Relaxed structures from a DFT study of CHOH adsorbed on Al/Sc-terminated Al3Sc(111)

They can include metastable forms and reference structures, such as a clean host or a free molecule. Learned potentials proposed many of the starting structures, and made any amorphous part.

A slab (Al48CH2OSc16), relaxed in rev-vdW-DF2 with the first 32 atoms held:
68
Lattice="11.5808 0 0 -5.7904 10.0292 0 0 0 22.5" pbc="T T F"
Sc 0 0 6
Al 2.895 0 6
Sc 5.79 0 6
Al 8.686 0 6
Al -1.448 2.507 6
Al 1.448 2.507 6
Al 4.343 2.507 6
Al 7.238 2.507 6
Sc -2.895 5.015 6
Al 0 5.015 6
Sc 2.895 5.015 6
Al 5.79 5.015 6
Al -4.343 7.522 6
Al -1.448 7.522 6
Al 1.448 7.522 6
Al 4.343 7.522 6
Al 1.448 0.836 8.364
Al 4.343 0.836 8.364
Al 7.238 0.836 8.364
Al 10.133 0.836 8.364
Sc 0 3.343 8.364
Al 2.895 3.343 8.364
Sc 5.79 3.343 8.364
Al 8.686 3.343 8.364
Al -1.448 5.85 8.364
Al 1.448 5.85 8.364
Al 4.343 5.85 8.364
Al 7.238 5.85 8.364
Sc -2.895 8.358 8.364
Al 0 8.358 8.364
Sc 2.895 8.358 8.364
Al 5.79 8.358 8.364
Sc 2.905 1.671 10.694
Al -1.434 4.185 10.731
Sc 5.795 6.678 10.696
Al 1.449 9.178 10.731
Al -0.006 1.703 10.807
Al 5.784 1.698 10.754
Sc 8.678 1.673 10.757
Al 1.42 4.161 10.772
Al 4.381 4.156 10.756
Al 7.21 4.17 10.753
Al -2.904 6.736 10.768
Sc -0.004 6.689 10.753
Al 2.897 6.716 10.771
Al -4.346 9.196 10.783
Al -1.494 9.177 10.769
Al 4.311 9.183 10.81
Sc -2.893 5.025 13.038
Sc 2.911 5.002 13.043
Sc -0.002 10.022 13.04
Sc 11.524 0.027 13.198
Al 1.515 2.529 13.175
Al 4.366 2.513 13.244
Al 7.179 2.541 13.153
Al -1.354 2.608 13.238
Al 5.794 4.988 13.248
Al 4.346 7.447 13.172
Al -4.315 7.53 13.233
Al -2.892 10.004 13.243
Al 0.007 4.997 13.269
Al -1.474 7.539 13.271
Al 1.471 7.525 13.271
Al 2.866 9.897 13.261
C 9.921 0.978 14.524
H 9.158 1.372 15.216
O 10.99 0.32 15.31
H -0.032 1.006 15.727

A slab (Al48CH2OSc16), relaxed in rev-vdW-DF2 with the first 32 atoms held:
68
Lattice="11.5808 0 0 -5.7904 10.0292 0 0 0 22.5" pbc="T T F"
Sc 0 0 6
Al 2.895 0 6
Sc 5.79 0 6
Al 8.686 0 6
Al -1.448 2.507 6
Al 1.448 2.507 6
Al 4.343 2.507 6
Al 7.238 2.507 6
Sc -2.895 5.015 6
Al 0 5.015 6
Sc 2.895 5.015 6
Al 5.79 5.015 6
Al -4.343 7.522 6
Al -1.448 7.522 6
Al 1.448 7.522 6
Al 4.343 7.522 6
Al 1.448 0.836 8.364
Al 4.343 0.836 8.364
Al 7.238 0.836 8.364
Al 10.133 0.836 8.364
Sc 0 3.343 8.364
Al 2.895 3.343 8.364
Sc 5.79 3.343 8.364
Al 8.686 3.343 8.364
Al -1.448 5.85 8.364
Al 1.448 5.85 8.364
Al 4.343 5.85 8.364
Al 7.238 5.85 8.364
Sc -2.895 8.358 8.364
Al 0 8.358 8.364
Sc 2.895 8.358 8.364
Al 5.79 8.358 8.364
Sc 2.896 1.66 10.749
Sc 8.689 1.678 10.719
Al -2.916 6.708 10.75
Sc 5.778 6.686 10.719
Al -4.341 9.175 10.747
Al 1.459 9.2 10.746
Al 0.004 1.701 10.768
Al 5.798 1.69 10.756
Al 7.193 4.15 10.768
Al -1.427 4.177 10.768
Al 1.411 4.162 10.775
Al 4.36 4.167 10.755
Sc -0.013 6.703 10.753
Al 2.889 6.716 10.758
Al -1.495 9.173 10.772
Al 4.29 9.177 10.769
Sc 8.67 5.003 13.047
Sc 5.769 10.026 13.045
Al 4.387 2.587 13.138
Sc 2.895 5.015 13.055
Al 1.546 7.528 13.132
Sc -0.069 9.99 13.142
Al 5.789 5 13.25
Al -4.337 7.531 13.168
Al 2.891 10.006 13.234
Al 2.808 0.068 13.265
Al 1.406 2.513 13.278
Al 7.221 2.517 13.252
Al 10.128 2.515 13.264
Al -0.025 4.968 13.273
Al -1.424 7.418 13.293
Al 4.333 7.527 13.262
C -1.661 9.085 14.557
H -2.328 8.662 15.322
O -0.495 9.698 15.257
H 5.003 0.493 15.695
